Relaxed structures: NbMo2ReTe8

In NbMo2ReTe8, one Te atom in 32 (site 4 of 4) was replaced by As, Se or Bi. All runs used one cell of 48 atoms, in which the atoms and the lattice relaxed.

NbMo2ReTe8 (Pmm2), relaxed in r2SCAN+rVV10:
{"group": "Pmm2", "cell": {"a": 3.562, "b": 14.196, "c": 6.146}, "sites": [["Mo", "1b", 0, 0.5, 0.3448], ["Mo", "1d", 0.5, 0.5, 0.8442], ["Nb", "1a", 0, 0, 0.0099], ["Re", "1c", 0.5, 0, 0.5212], ["Te", "2g", 0, 0.1243, 0.3549], ["Te", "2g", 0, 0.374, 0.011], ["Te", "2h", 0.5, 0.1307, 0.8408], ["Te", "2h", 0.5, 0.3739, 0.5104]]}

NbMo2ReTe8 (Pmm2), relaxed in rVV10:
{"group": "Pmm2", "cell": {"a": 3.622, "b": 14.23, "c": 6.239}, "sites": [["Mo", "1b", 0, 0.5, 0.345], ["Mo", "1d", 0.5, 0.5, 0.8441], ["Nb", "1a", 0, 0, 0.0088], ["Re", "1c", 0.5, 0, 0.5219], ["Te", "2g", 0, 0.126, 0.3541], ["Te", "2g", 0, 0.3722, 0.011], ["Te", "2h", 0.5, 0.1326, 0.8418], ["Te", "2h", 0.5, 0.372, 0.5103]]}

As substituting for Te (site 4 of 4) in NbMo2ReTe8 (Pmm2), 1 in 32, relaxed in r2SCAN+rVV10:
48
Lattice="-7.1276 0.0019 -6.1476 7.1276 0.0019 -6.1476 0 -14.0211 0.0037" pbc="T T T"
Nb -0.003 -13.988 -12.232
Te 0.019 -8.83 -12.199
Te 0.007 -5.263 -12.221
Mo 0.043 -7.047 -10.15
Te 0.011 -12.222 -10.109
Te -0.002 -1.732 -10.114
Te -1.758 -8.825 -9.159
Te -1.781 -5.273 -9.151
Te 1.782 -5.206 -9.152
Re -1.776 -13.982 -9.088
Re 1.782 -13.993 -9.086
As 1.782 -8.589 -9.146
Te -5.346 -12.146 -7.119
Te -1.78 -12.139 -7.118
Te 1.782 -12.13 -7.133
Te 5.344 -12.139 -7.118
Mo -5.346 -7.055 -7.109
Mo -1.794 -7.059 -7.096
Mo 5.358 -7.059 -7.096
Mo 1.782 -7.041 -7.143
Te -5.346 -1.823 -7.13
Te -1.78 -1.823 -7.13
Te 1.782 -1.83 -7.125
Te 5.344 -1.823 -7.13
Nb -3.561 -13.989 -6.084
Nb 0.006 -13.988 -6.091
Nb 3.558 -13.988 -6.091
Te -3.583 -8.832 -6.051
Te 0.011 -8.826 -6.103
Te 3.553 -8.826 -6.103
Te -3.571 -5.265 -6.074
Te -0.007 -5.268 -6.078
Te 3.571 -5.268 -6.078
Te -3.575 -12.224 -3.961
Te -0.002 -12.231 -3.966
Te 3.566 -12.231 -3.966
Mo 0.003 -7.058 -4.028
Mo 3.561 -7.058 -4.028
Mo -3.607 -7.049 -4.003
Te -3.562 -1.734 -3.967
Te -0.003 -1.73 -3.967
Te 3.567 -1.73 -3.967
Te -1.805 -8.827 -3.011
Te 1.782 -8.841 -3.013
Te -1.782 -5.275 -3.003
Te 1.782 -5.267 -3.01
Re -1.788 -13.984 -2.941
Re 1.782 -13.99 -2.943

As substituting for Te (site 4 of 4) in NbMo2ReTe8 (Pmm2), 1 in 32, relaxed in rVV10:
48
Lattice="-7.2466 -0.0011 -6.2427 7.2466 -0.0011 -6.2427 0 -14.0717 -0.003" pbc="T T T"
Nb -0.002 -14.05 -12.428
Te 0.02 -8.882 -12.388
Te 0.008 -5.26 -12.414
Te 0.011 -12.253 -10.275
Mo 0.048 -7.07 -10.308
Te -0.003 -1.774 -10.273
Te -1.786 -8.876 -9.304
As 1.812 -8.655 -9.292
Te -1.811 -5.268 -9.298
Te 1.812 -5.197 -9.299
Re 1.812 -14.056 -9.232
Re -1.808 -14.044 -9.234
Mo 1.812 -7.063 -7.263
Te -5.435 -12.177 -7.23
Te -1.811 -12.171 -7.23
Te 1.812 -12.162 -7.246
Te 5.434 -12.171 -7.23
Mo -5.435 -7.076 -7.223
Mo -1.825 -7.08 -7.209
Mo 5.448 -7.08 -7.209
Te -5.435 -1.862 -7.233
Te -1.811 -1.861 -7.233
Te 1.812 -1.868 -7.228
Te 5.435 -1.861 -7.233
Nb -3.622 -14.049 -6.186
Nb 0.005 -14.048 -6.194
Nb 3.619 -14.048 -6.194
Te 0.012 -8.875 -6.203
Te 3.611 -8.875 -6.203
Te -3.631 -5.259 -6.171
Te -0.006 -5.262 -6.178
Te 3.629 -5.262 -6.178
Te -3.643 -8.881 -6.146
Mo -3.671 -7.069 -4.066
Mo 0.003 -7.078 -4.094
Mo 3.62 -7.078 -4.094
Te -3.634 -12.251 -4.032
Te -0.001 -12.259 -4.04
Te 3.624 -12.259 -4.04
Te -3.62 -1.773 -4.031
Te -0.002 -1.77 -4.033
Te 3.626 -1.77 -4.033
Te -1.837 -8.875 -3.061
Te 1.812 -8.89 -3.063
Te -1.813 -5.266 -3.056
Te 1.812 -5.257 -3.062
Re -1.815 -14.043 -2.992
Re 1.812 -14.049 -2.993

Se substituting for Te (site 4 of 4) in NbMo2ReTe8 (Pmm2), 1 in 32, relaxed in r2SCAN+rVV10:
48
Lattice="-7.1086 0.0011 -6.1322 7.1086 0.0011 -6.1322 0 -14.1826 0.0026" pbc="T T T"
Nb -0.003 -14.176 -12.205
Te 0.009 -8.892 -12.167
Te 0.002 -5.317 -12.185
Te 0.009 -12.408 -10.086
Mo 0.047 -7.095 -10.119
Te -0.001 -1.764 -10.094
Re -1.769 -14.175 -9.067
Te -1.754 -8.892 -9.134
Se 1.777 -8.68 -9.129
Te -1.776 -5.323 -9.132
Te 1.777 -5.24 -9.131
Re 1.777 -0.003 -9.068
Te -5.331 -12.322 -7.107
Te -1.775 -12.317 -7.107
Te 1.777 -12.314 -7.116
Te 5.329 -12.317 -7.107
Mo -5.331 -7.107 -7.081
Mo -1.778 -7.108 -7.078
Mo 1.777 -7.094 -7.138
Mo 5.332 -7.108 -7.078
Te -5.331 -1.852 -7.112
Te -1.775 -1.854 -7.112
Te 1.777 -1.858 -7.106
Te 5.329 -1.854 -7.112
Nb -3.552 -14.177 -6.072
Nb 0.003 -14.176 -6.077
Nb 3.551 -14.176 -6.077
Te 0.016 -8.895 -6.086
Te 3.538 -8.895 -6.086
Te -3.556 -5.318 -6.052
Te 0.004 -5.319 -6.065
Te 3.551 -5.319 -6.065
Te -3.564 -8.893 -6.034
Te -3.564 -12.409 -3.954
Te -0.003 -12.413 -3.956
Te 3.557 -12.413 -3.956
Mo -3.601 -7.096 -3.987
Mo 0.002 -7.114 -4.021
Mo 3.552 -7.114 -4.021
Te -3.553 -1.765 -3.961
Te -0.003 -1.758 -3.959
Te 3.557 -1.758 -3.959
Te -1.8 -8.893 -3.002
Te 1.777 -8.906 -2.996
Te -1.779 -5.324 -3
Te 1.777 -5.32 -3.001
Re -1.785 -14.176 -2.934
Re 1.777 -14.177 -2.936

Se substituting for Te (site 4 of 4) in NbMo2ReTe8 (Pmm2), 1 in 32, relaxed in rVV10:
48
Lattice="-7.226 -0.0008 -6.2256 7.226 -0.0008 -6.2256 0 -14.2175 -0.0018" pbc="T T T"
Nb -0.002 -14.214 -12.397
Te 0.01 -8.943 -12.355
Te 0.002 -5.31 -12.374
Mo 0.049 -7.117 -10.275
Te 0.009 -12.415 -10.247
Te -0.003 -1.796 -10.249
Te -1.783 -8.943 -9.277
Se 1.806 -8.732 -9.271
Te -1.805 -5.314 -9.276
Te 1.806 -5.23 -9.275
Re -1.803 -14.211 -9.205
Re 1.806 -0.006 -9.203
Mo 1.806 -7.115 -7.252
Te -5.419 -12.326 -7.211
Te -1.806 -12.323 -7.212
Te 1.806 -12.319 -7.225
Te 5.419 -12.323 -7.212
Mo -5.419 -7.127 -7.194
Mo -1.808 -7.129 -7.19
Mo 5.421 -7.129 -7.19
Te -5.419 -1.886 -7.211
Te -1.806 -1.886 -7.212
Te 1.806 -1.889 -7.207
Te 5.419 -1.886 -7.212
Nb -3.611 -14.213 -6.171
Nb 0.003 -14.211 -6.177
Nb 3.61 -14.211 -6.177
Te 0.017 -8.944 -6.182
Te 3.596 -8.944 -6.182
Te 0.004 -5.31 -6.161
Te 3.609 -5.31 -6.161
Te -3.623 -8.942 -6.129
Te -3.615 -5.309 -6.149
Mo 0.002 -7.134 -4.085
Mo 3.61 -7.134 -4.085
Te -3.622 -12.414 -4.021
Te -0.001 -12.417 -4.025
Te 3.614 -12.417 -4.025
Mo -3.662 -7.116 -4.049
Te -3.61 -1.795 -4.023
Te -0.002 -1.789 -4.023
Te 3.615 -1.789 -4.023
Te -1.83 -8.943 -3.051
Te -1.808 -5.313 -3.05
Te 1.806 -5.308 -3.052
Re -1.81 -14.21 -2.98
Re 1.806 -14.213 -2.979
Te 1.806 -8.955 -3.046

Bi substituting for Te (site 4 of 4) in NbMo2ReTe8 (Pmm2), 1 in 32, relaxed in r2SCAN+rVV10:
48
Lattice="-7.1498 0.0032 -6.1648 7.1498 0.0032 -6.1648 0 -14.0157 0.0085" pbc="T T T"
Nb 0 -14.005 -12.267
Te 0.005 -5.214 -12.264
Te 0.01 -8.783 -12.249
Mo -0.004 -6.989 -10.211
Te -0.002 -12.248 -10.135
Te 0.002 -1.748 -10.143
Bi 1.787 -8.947 -9.176
Te -1.776 -8.776 -9.179
Te -1.789 -5.222 -9.173
Te 1.787 -5.248 -9.173
Re -1.788 -14.008 -9.109
Re 1.787 -14.001 -9.108
Te -5.362 -12.159 -7.138
Te -1.788 -12.16 -7.136
Te 1.787 -12.159 -7.132
Te 5.363 -12.16 -7.136
Mo -5.362 -7.006 -7.125
Mo -1.798 -7.004 -7.114
Mo 1.787 -6.994 -7.105
Mo 5.373 -7.004 -7.114
Te -5.362 -1.84 -7.148
Te -1.787 -1.841 -7.146
Te 1.787 -1.84 -7.149
Te 5.362 -1.841 -7.146
Nb -3.575 -14.008 -6.102
Nb 0.001 -14.008 -6.099
Nb 3.574 -14.008 -6.099
Te -3.585 -8.786 -6.084
Te 0.001 -8.78 -6.099
Te 3.574 -8.78 -6.099
Te -3.58 -5.217 -6.099
Te -0.009 -5.223 -6.088
Te 3.584 -5.223 -6.088
Te -3.573 -12.251 -3.97
Te -0.001 -12.25 -3.968
Te 3.576 -12.25 -3.968
Mo -3.571 -6.992 -4.046
Mo 0.001 -7.003 -4.032
Mo 3.574 -7.003 -4.032
Te -3.577 -1.751 -3.978
Te 0 -1.753 -3.978
Te 3.575 -1.753 -3.978
Te -1.799 -8.779 -3.014
Te 1.787 -8.785 -3.019
Te -1.786 -5.226 -3.008
Te 1.787 -5.225 -3.013
Re -1.787 -14.011 -2.944
Re 1.787 -14.01 -2.945

Bi substituting for Te (site 4 of 4) in NbMo2ReTe8 (Pmm2), 1 in 32, relaxed in rVV10:
48
Lattice="-7.2707 0.004 -6.2622 7.2707 0.004 -6.2622 0 -14.0696 0.0103" pbc="T T T"
Nb 0 -14.056 -12.458
Te 0.005 -5.212 -12.461
Te 0.009 -8.837 -12.447
Mo -0.019 -7.016 -10.377
Te -0.002 -12.271 -10.294
Te 0.002 -1.777 -10.304
Bi 1.818 -8.998 -9.325
Te -1.809 -8.837 -9.326
Te 1.818 -5.26 -9.322
Te -1.821 -5.214 -9.32
Re -1.819 -14.059 -9.247
Re 1.818 -14.055 -9.246
Te -5.453 -1.867 -7.253
Te -1.817 -1.867 -7.251
Te 1.818 -1.868 -7.252
Te 5.453 -1.867 -7.251
Te -5.453 -12.182 -7.24
Te -1.818 -12.183 -7.238
Te 1.818 -12.184 -7.235
Te 5.454 -12.183 -7.238
Mo -5.453 -7.033 -7.241
Mo -1.829 -7.03 -7.234
Mo 1.818 -7.022 -7.21
Mo 5.465 -7.03 -7.234
Nb -3.636 -14.06 -6.196
Nb -0.001 -14.06 -6.191
Nb 3.636 -14.06 -6.191
Te -3.644 -8.841 -6.185
Te -0.002 -8.834 -6.195
Te 3.638 -8.834 -6.195
Te -3.64 -5.215 -6.199
Te -0.011 -5.221 -6.185
Te 3.646 -5.221 -6.185
Mo -3.616 -7.02 -4.115
Mo -0.003 -7.029 -4.095
Mo 3.639 -7.029 -4.095
Te -3.634 -12.275 -4.032
Te 0 -12.271 -4.03
Te 3.635 -12.271 -4.03
Te -3.637 -1.78 -4.042
Te 0 -1.783 -4.043
Te 3.635 -1.783 -4.043
Te -1.827 -8.841 -3.064
Te 1.818 -8.84 -3.071
Te -1.815 -5.218 -3.058
Te 1.818 -5.224 -3.064
Re -1.816 -14.063 -2.985
Re 1.818 -14.061 -2.986
